Relaxed point defects in Ba3Ge8Si4O27 (C2)

Each is one defect in a periodic cell, named by the atoms that it adds and removes. Nearby atoms may have rearranged, and its site needn't be the most stable one. Unless it was free, the lattice is the bulk crystal's, which may come from another functional.

Cr in place of one Ge atom (Ba9CrGe23O81Si12, charge +2), loosely relaxed in r2SCAN:
126
Lattice="0 11.4689 0 -10.0235 5.7344 -0.0071 -0.0147 0 14.0497" pbc="T T T"
Ba -6.644 3.851 0
Ge -3.392 5.72 0.438
O -6.034 10.149 0.607
O -8.267 11.686 0.635
O -5.848 12.747 0.658
O -0.61 1.417 1.074
O -8.486 5.544 1.124
O -0.989 10.245 1.056
O -4.978 5.846 1.44
O -2.65 7.194 1.358
O -7.802 8.262 1.422
O -3.327 12.04 1.423
O -9.215 14.094 1.479
O -2.664 4.599 1.794
Si -6.634 9.336 1.87
Cr -8.748 12.578 1.925
Si -4.805 12.599 1.884
O -4.658 2.714 2.302
Ge -8.156 6.76 2.346
Ge -1.815 12.48 2.276
O -5.321 8.465 2.35
O -0.096 6.068 2.454
Ge -0.349 9.595 2.549
Si -5.178 6.856 2.688
Si -3.376 3.586 2.856
Ge -1.892 6.733 2.866
O -7.386 10.172 3.04
O -5.173 11.598 3.106
O -7.577 12.831 3.057
O -2.188 2.491 3.219
O -6.647 6.369 3.267
O -1.374 8.392 3.365
O -1.433 11.183 3.463
O -9.351 7.117 3.588
O -9.11 15.898 3.626
O -3.933 6.903 3.771
O -4.06 4.283 4.147
O -1.785 5.624 4.22
Ge -6.624 11.399 4.222
Ge -9.953 5.74 4.727
Ba -9.99 9.528 4.714
Ba -6.647 3.845 4.792
Ba -3.38 9.521 4.845
O -8.207 11.484 5.149
Ge -3.38 5.665 5.204
O -5.962 10.046 5.271
O -5.892 12.7 5.362
O -0.661 1.403 5.749
O -8.435 5.581 5.797
O -0.908 10.258 5.795
O -4.978 5.88 6.126
O -7.817 8.261 6.14
O -3.321 12.08 6.065
O -8.926 14.088 6.077
O -2.651 7.118 6.153
O -2.675 4.454 6.409
Si -6.634 9.324 6.558
Ge -8.494 12.433 6.611
Si -4.819 12.576 6.58
O -4.696 2.695 6.996
O -5.331 8.451 7.05
Ge -0.008 9.383 7.045
O -10.019 11.578 7.008
Ge -1.832 12.474 7.008
Ge -8.163 6.761 7.072
Si -5.193 6.851 7.425
Si -3.402 3.555 7.548
Ge -1.533 6.674 7.454
O -7.375 10.241 7.668
O -5.066 11.534 7.803
O -2.215 2.489 7.941
O -7.358 12.888 7.877
O -6.668 6.335 7.959
O -1.131 8.344 7.973
O -9.394 7.141 8.255
O -1.532 11.274 8.256
O -9.088 15.972 8.255
O -4.095 6.946 8.597
O -4.083 4.304 8.804
O -1.827 5.649 8.842
Ge -6.603 11.471 8.873
Ba -10.009 9.563 9.328
Ge -10.016 5.726 9.36
Ba -3.339 9.512 9.372
Ba -6.677 15.268 9.413
Ge -3.407 5.713 9.838
O -5.95 10.076 9.941
O -8.172 11.41 9.887
O -5.861 12.709 10.071
O -0.601 1.417 10.457
O -8.469 5.569 10.452
O -0.917 10.24 10.476
O -3.277 12.085 10.748
O -4.981 5.831 10.844
O -2.647 7.136 10.821
O -7.851 8.31 10.82
O -8.915 14.083 10.757
O -2.667 4.502 11.072
Si -6.64 9.354 11.214
Si -4.761 12.588 11.242
Ge -8.512 12.422 11.269
Ge -1.796 1.029 11.682
O -4.648 2.694 11.689
Ge -8.189 6.774 11.691
O -5.36 8.452 11.725
Ge -0.015 9.372 11.719
O -10.022 11.56 11.705
Ge -1.549 6.655 12.114
Si -5.221 6.848 12.083
Si -3.363 3.581 12.21
O -7.358 10.239 12.398
O -5.027 11.544 12.472
O -2.156 2.532 12.611
O -6.704 6.349 12.617
O -7.422 12.865 12.601
O -1.115 8.315 12.655
O -9.375 7.122 12.941
O -1.528 11.293 12.932
O -9.104 15.933 12.963
O -4.11 6.933 13.25
O -4.046 4.279 13.506
O -1.814 5.63 13.525
Ge -6.541 11.511 13.504
Ba -9.956 9.523 13.917
Ba -3.378 9.524 13.94
Ge -10.016 17.185 14.031

Cr in place of one Ge atom (Ba9CrGe23O81Si12, atomic moments summing to 1.8 μB), loosely relaxed in r2SCAN:
126
Lattice="0 11.4689 0 -10.0235 5.7344 -0.0071 -0.0147 0 14.0497" pbc="T T T"
Ba -0.028 3.841 0.029
Ge -10.015 5.731 0.001
Ba -6.694 15.231 0.049
Ge -3.43 5.738 0.479
O -5.936 10.03 0.526
O -8.177 11.371 0.475
O -5.92 12.661 0.763
O -0.627 1.41 1.107
O -8.465 5.586 1.085
O -0.885 10.216 1.108
O -3.31 12.086 1.407
O -8.903 13.974 1.42
O -4.98 5.851 1.526
O -2.65 7.146 1.468
O -7.866 8.308 1.454
O -2.687 4.488 1.669
Si -6.656 9.366 1.813
Si -4.799 12.577 1.926
Cr -8.4 12.29 1.97
Ge -1.827 1.043 2.338
O -4.682 2.705 2.31
Ge -8.217 6.78 2.349
Ge -9.986 15.062 2.324
O -5.405 8.47 2.393
O -10.003 11.582 2.37
Ge -1.524 6.694 2.75
Si -3.404 3.606 2.828
Si -5.248 6.869 2.765
O -7.385 10.385 2.872
O -2.201 2.554 3.239
O -5.032 11.567 3.177
O -7.341 12.928 3.245
O -6.734 6.354 3.268
O -1.128 8.355 3.29
O -9.412 7.158 3.582
O -1.561 11.318 3.597
O -9.105 15.977 3.557
O -4.168 6.982 3.96
O -4.097 4.337 4.096
O -1.863 5.675 4.138
Ge -6.594 11.494 4.209
Ba -3.351 9.535 4.649
Ba -0.039 3.847 4.712
Ge -0.011 11.465 4.677
Ba -6.685 15.277 4.718
Ge -3.432 5.734 5.156
O -5.983 10.039 5.202
O -8.184 11.419 5.196
O -5.87 12.698 5.433
O -0.626 1.418 5.788
O -8.494 5.57 5.773
O -0.928 10.237 5.789
O -2.66 7.145 6.148
O -7.858 8.278 6.109
O -3.3 12.092 6.104
O -8.919 14.077 6.072
O -4.978 5.813 6.209
O -2.676 4.49 6.357
Si -6.65 9.329 6.499
Ge -8.491 12.416 6.608
Si -4.787 12.583 6.622
Ge -1.817 1.047 7.025
O -4.671 2.703 7.024
O -0.007 5.844 7.023
Ge -8.22 6.773 7.027
O -5.364 8.436 7.008
Ge -10.026 15.119 7.019
Ge -1.543 6.685 7.434
Si -5.238 6.85 7.435
Si -3.391 3.61 7.522
O -7.355 10.235 7.647
O -5.046 11.542 7.84
O -2.185 2.559 7.931
O -6.731 6.357 7.946
O -7.366 12.881 7.885
O -1.114 8.344 7.973
O -9.409 7.157 8.266
O -1.549 11.314 8.279
O -9.108 15.977 8.257
O -4.165 6.977 8.636
O -4.087 4.338 8.789
O -1.857 5.676 8.833
Ge -6.608 11.457 8.869
Ba -3.346 9.533 9.341
Ba -0.017 3.841 9.388
Ge -10.031 5.739 9.368
Ba -6.682 15.266 9.398
Ge -3.431 5.734 9.845
O -5.95 10.047 9.908
O -8.188 11.41 9.871
O -5.877 12.687 10.086
O -0.632 1.423 10.478
O -8.493 5.569 10.466
O -0.928 10.24 10.476
O -2.664 7.148 10.833
O -7.845 8.267 10.785
O -3.304 12.089 10.789
O -8.92 14.073 10.753
O -4.983 5.813 10.89
O -2.679 4.499 11.056
Si -6.638 9.318 11.177
Ge -8.495 12.409 11.28
Si -4.799 12.586 11.284
Ge -1.824 1.05 11.715
O -4.682 2.711 11.675
Ge -8.217 6.773 11.717
O -5.358 8.428 11.696
O -10.034 11.573 11.695
Ge -10.026 15.116 11.7
Ge -1.546 6.679 12.116
Si -5.24 6.843 12.122
Si -3.41 3.611 12.205
O -7.351 10.23 12.312
O -5.048 11.568 12.528
O -2.213 2.553 12.629
O -6.731 6.352 12.636
O -1.116 8.34 12.648
O -7.371 12.873 12.56
O -9.107 15.971 12.941
O -9.411 7.157 12.951
O -1.549 11.31 12.961
O -4.164 6.977 13.319
O -4.115 4.34 13.469
O -1.867 5.675 13.518
Ge -6.613 11.444 13.535
Ba -3.335 9.529 14.027

Cr in place of one Ge atom (Ba9CrGe23O81Si12, charge -2, atomic moments summing to 2 μB), loosely relaxed in r2SCAN:
126
Lattice="0 11.4689 0 -10.0235 5.7344 -0.0071 -0.0147 0 14.0497" pbc="T T T"
Ba -0.032 3.854 0.012
Ge -10.016 5.734 -0.001
Ba -6.628 3.853 0.078
Cr -3.432 5.75 0.494
O -8.167 11.401 0.512
O -5.921 10.073 0.56
O -5.861 12.713 0.707
O -0.63 1.425 1.097
O -8.468 5.6 1.093
O -0.914 10.241 1.125
O -7.83 8.301 1.409
O -3.298 12.089 1.393
O -8.921 14.064 1.375
O -2.684 7.238 1.517
O -5.068 5.8 1.58
O -2.607 4.584 1.836
Si -6.621 9.341 1.824
Ge -8.509 12.405 1.917
Si -4.78 12.599 1.901
O -4.643 2.725 2.301
O -0.006 5.8 2.345
Ge -8.214 6.806 2.348
Ge -1.819 12.507 2.336
O -5.351 8.445 2.361
Ge -0.019 9.338 2.36
Ge -1.586 6.612 2.73
Si -5.259 6.845 2.777
Si -3.374 3.616 2.872
O -7.336 10.232 2.978
O -5.04 11.578 3.141
O -7.371 12.883 3.191
O -2.201 2.524 3.278
O -6.764 6.43 3.342
O -1.072 8.271 3.325
O -9.441 7.167 3.559
O -1.566 11.296 3.588
O -9.113 15.973 3.565
O -4.184 6.953 3.986
O -4.091 4.298 4.156
O -1.839 5.702 4.225
Ge -6.598 11.473 4.177
Ba -3.329 9.492 4.628
Ba -0.017 3.849 4.679
Ge -0.016 11.47 4.678
Ba -6.7 15.284 4.695
Ge -3.436 5.72 5.186
O -5.919 10.076 5.238
O -8.172 11.395 5.188
O -5.881 12.716 5.389
O -0.634 1.431 5.786
O -8.491 5.58 5.772
O -0.939 10.241 5.795
O -8.919 14.075 6.046
O -7.825 8.283 6.074
O -3.314 12.099 6.068
O -4.996 5.796 6.232
O -2.704 7.149 6.194
O -2.686 4.479 6.388
Si -6.625 9.335 6.493
Ge -8.497 12.413 6.585
Si -4.804 12.58 6.587
O -4.688 2.694 7.022
O -0.009 5.829 7.013
Ge -8.21 6.79 7.02
O -5.353 8.431 7.015
Ge -1.835 12.512 7.015
Ge -10.026 15.113 7.017
Ge -1.542 6.677 7.44
Si -5.237 6.847 7.448
Si -3.41 3.594 7.537
O -7.354 10.217 7.646
O -5.056 11.539 7.808
O -7.372 12.88 7.871
O -2.217 2.538 7.958
O -6.732 6.379 7.971
O -1.099 8.329 7.994
O -9.413 7.177 8.248
O -9.097 15.984 8.246
O -1.554 11.304 8.264
O -4.165 6.971 8.648
O -4.11 4.331 8.795
O -1.865 5.648 8.825
Ge -6.614 11.457 8.85
Ba -0.036 3.841 9.397
Ge -10.028 5.745 9.354
Ba -3.339 9.514 9.351
Ba -6.685 15.269 9.41
Ge -3.429 5.724 9.854
O -5.951 10.062 9.903
O -8.185 11.401 9.864
O -5.879 12.685 10.058
O -0.642 1.424 10.465
O -8.482 5.587 10.452
O -0.924 10.246 10.473
O -8.912 14.081 10.734
O -2.644 7.143 10.809
O -7.864 8.298 10.779
O -3.312 12.05 10.756
O -4.997 5.812 10.871
O -2.677 4.478 11.045
Si -6.65 9.341 11.174
Ge -8.496 12.416 11.271
Si -4.8 12.566 11.256
O -4.667 2.689 11.622
Ge -8.216 6.788 11.711
O -5.37 8.438 11.652
O -10.033 11.574 11.662
Ge -1.835 12.49 11.698
Ge -10.022 15.116 11.702
Ge -1.555 6.67 12.128
Si -5.233 6.858 12.099
Si -3.41 3.588 12.2
O -7.348 10.23 12.34
O -5.058 11.557 12.502
O -2.212 2.524 12.612
O -6.725 6.376 12.627
O -1.113 8.339 12.648
O -7.374 12.882 12.556
O -9.419 7.164 12.938
O -9.094 15.983 12.935
O -1.55 11.288 12.952
O -4.145 7.001 13.254
O -4.111 4.28 13.454
O -1.814 5.669 13.521
Ge -6.607 11.472 13.549
Ba -3.335 9.467 14.041

Cr in place of one Ge atom (Ba9CrGe23O81Si12, charge -1, atomic moments summing to 2.7 μB), loosely relaxed in r2SCAN:
126
Lattice="0 11.4689 0 -10.0235 5.7344 -0.0071 -0.0147 0 14.0497" pbc="T T T"
Ba -0.049 3.861 0.018
Ge -10.017 5.732 -0.008
Ba -6.611 3.854 0.07
Cr -3.43 5.747 0.49
O -8.174 11.413 0.509
O -5.938 10.066 0.558
O -5.859 12.707 0.707
O -0.632 1.415 1.091
O -8.474 5.597 1.086
O -0.91 10.236 1.112
O -7.846 8.298 1.418
O -3.295 12.076 1.402
O -8.911 14.076 1.383
O -2.683 7.237 1.516
O -5.062 5.792 1.58
O -2.598 4.567 1.816
Si -6.633 9.339 1.827
Ge -8.503 12.413 1.915
Si -4.78 12.591 1.903
O -4.64 2.714 2.306
O -0.002 5.821 2.346
Ge -8.218 6.798 2.343
Ge -1.817 12.5 2.332
O -5.365 8.442 2.363
Ge -0.013 9.35 2.352
Ge -1.579 6.632 2.728
Si -5.263 6.841 2.773
Si -3.367 3.61 2.859
O -7.351 10.236 2.978
O -5.046 11.566 3.139
O -7.371 12.883 3.19
O -2.19 2.518 3.265
O -6.771 6.415 3.329
O -1.07 8.291 3.314
O -9.439 7.159 3.56
O -1.557 11.293 3.585
O -9.112 15.976 3.564
O -4.19 6.952 3.984
O -4.072 4.294 4.15
O -1.835 5.714 4.213
Ge -6.601 11.47 4.175
Ba -3.344 9.493 4.613
Ba -0.014 3.85 4.668
Ge -0.014 11.468 4.672
Ba -6.682 15.282 4.683
Ge -3.432 5.722 5.174
O -5.937 10.069 5.236
O -8.178 11.412 5.188
O -5.877 12.71 5.387
O -0.634 1.419 5.777
O -8.496 5.578 5.768
O -0.932 10.238 5.786
O -7.84 8.282 6.088
O -3.309 12.084 6.078
O -8.917 14.084 6.057
O -4.989 5.792 6.224
O -2.699 7.154 6.182
O -2.67 4.494 6.387
Si -6.636 9.334 6.498
Ge -8.496 12.42 6.587
Si -4.801 12.577 6.585
O -4.676 2.694 7.009
O -0.009 5.848 7.01
Ge -8.215 6.785 7.016
O -5.364 8.428 7.016
Ge -1.83 12.506 7.008
Ge -10.027 15.118 7.012
Ge -1.548 6.68 7.43
Si -5.239 6.842 7.439
Si -3.4 3.596 7.524
O -7.364 10.226 7.644
O -5.061 11.54 7.808
O -2.202 2.536 7.931
O -6.738 6.363 7.95
O -7.375 12.883 7.867
O -1.102 8.337 7.97
O -9.413 7.164 8.247
O -9.103 15.978 8.245
O -1.55 11.302 8.258
O -4.167 6.965 8.638
O -4.093 4.325 8.788
O -1.857 5.669 8.825
Ge -6.617 11.459 8.851
Ge -10.03 5.74 9.348
Ba -3.352 9.51 9.349
Ba -0.036 3.845 9.399
Ba -6.673 15.269 9.416
Ge -3.428 5.724 9.848
O -5.965 10.059 9.899
O -8.19 11.417 9.861
O -5.875 12.683 10.057
O -8.49 5.588 10.443
O -0.644 1.412 10.453
O -0.918 10.239 10.459
O -8.906 14.089 10.743
O -2.65 7.146 10.808
O -7.879 8.299 10.784
O -3.307 12.04 10.764
O -4.995 5.809 10.863
O -2.669 4.482 11.036
Si -6.659 9.341 11.175
Ge -8.493 12.421 11.272
Si -4.798 12.563 11.257
O -4.658 2.686 11.616
O -5.38 8.435 11.648
Ge -8.226 6.788 11.703
O -10.031 11.588 11.655
Ge -1.831 12.487 11.694
Ge -10.021 15.12 11.695
Ge -1.554 6.676 12.119
Si -5.24 6.854 12.092
Si -3.402 3.588 12.19
O -7.358 10.237 12.335
O -5.062 11.552 12.5
O -2.199 2.524 12.594
O -6.737 6.365 12.605
O -1.114 8.348 12.631
O -7.373 12.883 12.554
O -9.424 7.158 12.934
O -1.547 11.286 12.946
O -9.099 15.982 12.93
O -4.162 6.997 13.256
O -4.097 4.274 13.448
O -1.813 5.684 13.513
Ge -6.61 11.47 13.549
Ba -3.35 9.463 14.039

Cr in place of one Ge atom (Ba9CrGe23O81Si12, charge +1, atomic moments summing to 0.9 μB), loosely relaxed in r2SCAN:
126
Lattice="0 11.4689 0 -10.0235 5.7344 -0.0071 -0.0147 0 14.0497" pbc="T T T"
Ba -6.664 3.816 0.022
Ba -0.05 3.796 0.003
Ge -10.012 17.19 -0.007
Ge -3.416 5.737 0.468
O -5.981 10.044 0.522
O -8.236 11.492 0.497
O -5.967 12.659 0.791
O -0.637 1.392 1.104
O -8.471 5.575 1.093
O -0.884 10.189 1.089
O -3.325 12.074 1.409
O -8.911 13.969 1.449
O -4.966 5.86 1.516
O -2.626 7.152 1.451
O -7.877 8.307 1.466
O -2.671 4.494 1.67
Si -6.661 9.355 1.816
Cr -8.402 12.342 1.949
Si -4.804 12.584 1.925
O -4.686 2.713 2.292
Ge -1.835 12.502 2.338
Ge -8.218 6.771 2.357
O -5.404 8.476 2.388
O -9.949 11.658 2.416
Ge -10.023 15.093 2.357
Si -3.402 3.608 2.82
Ge -1.541 6.711 2.763
Si -5.238 6.87 2.759
O -7.392 10.415 2.838
O -2.211 2.543 3.235
O -5.064 11.589 3.18
O -7.442 12.912 3.243
O -6.723 6.355 3.264
O -1.14 8.363 3.312
O -9.414 7.15 3.587
O -1.545 11.289 3.576
O -9.088 15.969 3.564
O -4.142 6.982 3.942
O -4.093 4.34 4.086
O -1.844 5.664 4.129
Ge -6.597 11.459 4.223
Ba -3.348 9.529 4.692
Ge -0.01 11.463 4.688
Ba -0.06 3.823 4.765
Ba -6.662 3.852 4.779
Ge -3.423 5.73 5.151
O -5.996 10.009 5.19
O -8.188 11.426 5.182
O -5.886 12.692 5.42
O -0.64 1.405 5.789
O -8.494 5.569 5.778
O -0.923 10.228 5.786
O -2.647 7.136 6.139
O -7.864 8.269 6.123
O -3.312 12.09 6.095
O -8.911 14.076 6.074
O -4.972 5.816 6.198
O -2.674 4.481 6.346
Si -6.654 9.315 6.506
Ge -8.488 12.416 6.61
Si -4.798 12.587 6.615
O -4.682 2.709 7.006
Ge -8.22 6.763 7.041
O -5.362 8.433 7.009
O -10.025 11.573 7.01
Ge -1.831 12.507 7.028
Ge -10.022 15.115 7.021
Ge -1.536 6.684 7.434
Si -5.233 6.846 7.433
Si -3.396 3.607 7.515
O -7.354 10.241 7.639
O -5.05 11.551 7.838
O -2.198 2.55 7.928
O -6.723 6.347 7.944
O -7.365 12.881 7.888
O -1.11 8.34 7.974
O -9.409 7.153 8.273
O -1.55 11.306 8.278
O -9.104 15.979 8.255
O -4.156 6.974 8.629
O -4.088 4.337 8.781
O -1.854 5.669 8.825
Ge -6.608 11.456 8.87
Ba -3.341 9.524 9.345
Ba -0.027 3.833 9.39
Ge -10.029 5.733 9.368
Ba -6.678 15.274 9.402
Ge -3.426 5.732 9.838
O -5.95 10.052 9.914
O -8.186 11.401 9.873
O -5.89 12.687 10.1
O -0.626 1.417 10.48
O -8.489 5.566 10.467
O -0.922 10.233 10.477
O -2.656 7.146 10.826
O -7.851 8.279 10.801
O -3.3 12.09 10.775
O -8.9 14.071 10.755
O -4.975 5.818 10.885
O -2.669 4.499 11.049
Si -6.639 9.324 11.183
Ge -8.497 12.404 11.276
Si -4.785 12.597 11.271
Ge -1.821 1.041 11.71
O -4.677 2.718 11.668
Ge -8.212 6.772 11.714
O -5.357 8.437 11.705
O -10.027 11.563 11.699
Ge -10.016 15.109 11.697
Ge -1.542 6.672 12.108
Si -5.231 6.847 12.116
Si -3.399 3.612 12.196
O -7.349 10.241 12.328
O -5.027 11.594 12.536
O -2.206 2.548 12.622
O -6.722 6.356 12.632
O -1.103 8.329 12.646
O -7.405 12.861 12.598
O -9.102 15.959 12.946
O -9.404 7.147 12.954
O -1.548 11.303 12.959
O -4.149 6.977 13.31
O -4.099 4.337 13.466
O -1.851 5.671 13.517
Ge -6.58 11.454 13.513
Ba -3.335 9.522 14.001
